Relaxed crystal structures

K2Zr3Te4 (R3m), relaxed in rev-vdW-DF2:
{"group": "R3m", "cell": {"a": 3.909, "c": 61.075}, "sites": [["Zr", "3a", 0, 0, 0], ["Zr", "3a", 0, 0, 0.0622], ["Zr", "3a", 0, 0, 0.9378], ["Te", "3a", 0, 0, 0.3642], ["Te", "3a", 0, 0, 0.3024], ["Te", "3a", 0, 0, 0.4255], ["Te", "3a", 0, 0, 0.2412], ["K", "3a", 0, 0, 0.7999], ["K", "3a", 0, 0, 0.5334]]}

CsZr3Te2 (P4/nmm), relaxed in rev-vdW-DF2:
{"group": "P4/nmm", "origin": 1, "cell": {"a": 5.309, "c": 15.851}, "sites": [["Zr", "2a", 0, 0, 0], ["Zr", "2c", 0, 0.5, 0.1062], ["Zr", "2c", 0, 0.5, 0.8916], ["Te", "4f", 0, 0, 0.1921], ["Cs", "2c", 0, 0.5, 0.3671]]}

CsZr3Te2 (P4/mmm), relaxed in rev-vdW-DF2:
{"group": "P4/mmm", "cell": {"a": 3.796, "c": 11.552}, "sites": [["Zr", "1a", 0, 0, 0], ["Zr", "2h", 0.5, 0.5, 0.1433], ["Te", "2g", 0, 0, 0.2628], ["Cs", "1d", 0.5, 0.5, 0.5]]}

RbZr3Te2 (P4/nmm), relaxed in rev-vdW-DF2:
{"group": "P4/nmm", "origin": 1, "cell": {"a": 5.299, "c": 14.925}, "sites": [["Zr", "2a", 0, 0, 0], ["Zr", "2c", 0, 0.5, 0.1133], ["Zr", "2c", 0, 0.5, 0.8844], ["Te", "4f", 0, 0, 0.2047], ["Rb", "2c", 0, 0.5, 0.3813]]}

Cs2Zr6Te9 (P-62m), relaxed in rev-vdW-DF2:
{"group": "P-62m", "cell": {"a": 6.77, "c": 13.396}, "sites": [["Cs", "2c", "1/3", "2/3", 0], ["Zr", "2e", 0, 0, 0.3608], ["Zr", "4h", "1/3", "2/3", 0.3567], ["Te", "3g", 0.3364, 0, 0.5], ["Te", "6i", 0.6721, 0, 0.2214]]}

CsZr4Te2 (Cmcm), relaxed in rev-vdW-DF2:
{"group": "Cmcm", "cell": {"a": 5.28, "b": 35.228, "c": 5.282}, "sites": [["Cs", "4c", 0, 0.1898, 0.25], ["Te", "4c", 0, 0.8888, 0.25], ["Te", "4c", 0, 0.6115, 0.25], ["Zr", "4c", 0, 0.0714, 0.25], ["Zr", "4c", 0, 0.4271, 0.25], ["Zr", "4c", 0, 0.9773, 0.25], ["Zr", "4c", 0, 0.5233, 0.25]]}

CsZr3Te2 (P4/nmm), relaxed in r2SCAN+rVV10:
{"group": "P4/nmm", "origin": 1, "cell": {"a": 5.325, "c": 16.289}, "sites": [["Zr", "2a", 0, 0, 0], ["Zr", "2c", 0, 0.5, 0.1043], ["Zr", "2c", 0, 0.5, 0.8936], ["Te", "4f", 0, 0, 0.1869], ["Cs", "2c", 0, 0.5, 0.3582]]}

CsZr3Te2 (P4/nmm), relaxed in rev-vdW-DF2:
{"group": "P4/nmm", "origin": 1, "cell": {"a": 5.336, "c": 27.267}, "sites": [["Cs", "2c", 0, 0.5, 0.0001], ["Te", "4f", 0, 0, 0.1007], ["Zr", "2c", 0, 0.5, 0.1513], ["Zr", "2c", 0, 0.5, 0.8489], ["Zr", "4f", 0, 0, 0.2126], ["Zr", "2c", 0, 0.5, 0.274], ["Zr", "2c", 0, 0.5, 0.7244], ["Te", "4f", 0, 0, 0.324], ["Cs", "2c", 0, 0.5, 0.4245]]}

CsZr3Te2 (Cmcm), relaxed in rev-vdW-DF2:
{"group": "Cmcm", "cell": {"a": 3.795, "b": 23.85, "c": 7.575}, "sites": [["Zr", "4a", 0, 0, 0], ["Zr", "4c", 0, 0.5689, 0.25], ["Zr", "4c", 0, 0.4287, 0.25], ["Te", "8f", 0, 0.127, 0.0008], ["Cs", "4c", 0, 0.739, 0.25]]}
